Relaxed structures: Fm-3m Ag(100) on P-43n Ag3PO4(110)

6 cells of Ag(100) on 1 of Ag3PO4(110), with [011] along [001]; the film is strained by +3.6% and −2.3% in the plane and −0.8% along its normal. The learned potential PET-MAD placed the film on the substrate, for up to three pairs of terminations. DFT then relaxed up to 6 Å on each side of the interface, with the rest of the substrate held and the rest of the film rigid, and the same atoms of each slab alone.

The slab of P-43n Ag3PO4(110) alone (36 Ag, 48 O and 12 P atoms), relaxed in r2SCAN+rVV10:
96
Lattice="5.9819 0 0 0 8.4597 0 0 0 38.4" pbc="T T F"
Ag 5.541 6.856 7.162
O 4.981 4.511 7.449
O 1.556 8.362 7.38
Ag 3.026 3.537 7.824
Ag 5.742 1.019 7.94
O 3.6 1.22 8.163
O 0.921 3.062 8.346
O 3.572 7.17 8.391
P 2.695 8.443 8.412
P 5.959 4.258 8.613
O 0.85 5.512 8.869
O 2.064 0.127 9.85
Ag 3.128 5.499 9.82
O 5.114 3.979 9.907
Ag 5.921 7.225 9.94
Ag 4.878 1.975 10.649
Ag 1.935 2.198 10.623
O 2.109 4.237 11.573
O 5.065 8.457 11.592
Ag 2.924 7.513 11.788
Ag 5.949 5.133 11.86
P 0 0 12.858
O 0.893 1.264 12.858
O 3.885 2.966 12.858
P 2.991 4.23 12.858
O 3.885 5.494 12.858
O 0.893 7.196 12.858
Ag 2.991 1.058 13.916
Ag 0 3.172 13.916
O 5.088 0 14.122
O 2.097 4.23 14.122
Ag 1.496 6.345 14.973
Ag 4.486 6.345 14.973
O 2.097 0 15.825
O 5.088 4.23 15.825
Ag 0 1.058 16.031
Ag 2.991 3.172 16.031
P 2.991 0 17.088
O 3.885 1.264 17.088
O 0.893 2.966 17.088
P 0 4.23 17.088
O 0.893 5.494 17.088
O 3.885 7.196 17.088
Ag 2.991 5.287 18.146
Ag 0 7.402 18.146
O 2.097 0 18.352
O 5.088 4.23 18.352
Ag 1.496 2.115 19.203
Ag 4.486 2.115 19.203
O 5.088 0 20.054
O 2.097 4.23 20.054
Ag 0 5.287 20.261
Ag 2.991 7.402 20.261
P 0 0 21.318
O 0.893 1.264 21.318
O 3.885 2.966 21.318
P 2.991 4.23 21.318
O 3.885 5.494 21.318
O 0.893 7.196 21.318
Ag 2.991 1.058 22.375
Ag 0 3.172 22.375
O 5.088 0 22.582
O 2.097 4.23 22.582
Ag 1.496 6.345 23.433
Ag 4.486 6.345 23.433
O 2.097 0 24.284
O 5.088 4.23 24.284
Ag 0 1.058 24.491
Ag 2.991 3.172 24.491
P 2.991 0 25.548
O 3.885 1.264 25.548
O 0.893 2.966 25.548
P 0 4.23 25.548
O 0.893 5.494 25.548
O 3.885 7.196 25.548
Ag 2.924 5.204 26.621
Ag 5.949 7.54 26.559
O 5.062 4.236 26.813
O 2.108 8.449 26.834
Ag 1.906 2.024 27.792
Ag 4.854 2.258 27.751
O 5.101 0.263 28.503
O 2.103 4.093 28.549
Ag 5.941 5.433 28.478
Ag 3.128 7.202 28.601
O 0.837 7.169 29.508
P 5.963 8.43 29.782
O 0.936 1.157 30.047
P 2.717 4.254 29.991
O 3.591 5.528 30.008
O 3.616 3.021 30.277
Ag 5.757 3.202 30.44
Ag 3.045 0.713 30.599
O 1.571 4.333 31.015
O 5.007 8.178 30.963
Ag 5.576 5.824 31.258

The strained slab of Fm-3m Ag(100) alone (36 Ag atoms), relaxed in r2SCAN+rVV10:
36
Lattice="5.9819 0 0 0 8.4597 0 0 0 24" pbc="T T F"
Ag 1.159 2.283 6.971
Ag 4.15 2.283 6.971
Ag 1.159 5.103 6.971
Ag 4.15 5.103 6.971
Ag 1.159 7.923 6.971
Ag 4.15 7.923 6.971
Ag 2.657 0.871 8.958
Ag 5.648 0.871 8.958
Ag 2.657 3.691 8.958
Ag 5.648 3.691 8.958
Ag 2.657 6.511 8.958
Ag 5.648 6.511 8.958
Ag 1.162 2.282 10.988
Ag 4.153 2.282 10.988
Ag 1.162 5.102 10.988
Ag 4.153 5.102 10.988
Ag 1.162 7.921 10.988
Ag 4.153 7.921 10.988
Ag 2.658 0.873 13.012
Ag 5.649 0.873 13.012
Ag 2.658 3.692 13.012
Ag 5.649 3.692 13.012
Ag 2.658 6.512 13.012
Ag 5.649 6.512 13.012
Ag 1.16 2.278 15.042
Ag 4.151 2.278 15.042
Ag 1.16 5.098 15.042
Ag 4.151 5.098 15.042
Ag 1.16 7.918 15.042
Ag 4.151 7.918 15.042
Ag 2.654 0.87 17.029
Ag 5.644 0.87 17.029
Ag 2.654 3.69 17.029
Ag 5.644 3.69 17.029
Ag 2.654 6.51 17.029
Ag 5.644 6.51 17.029
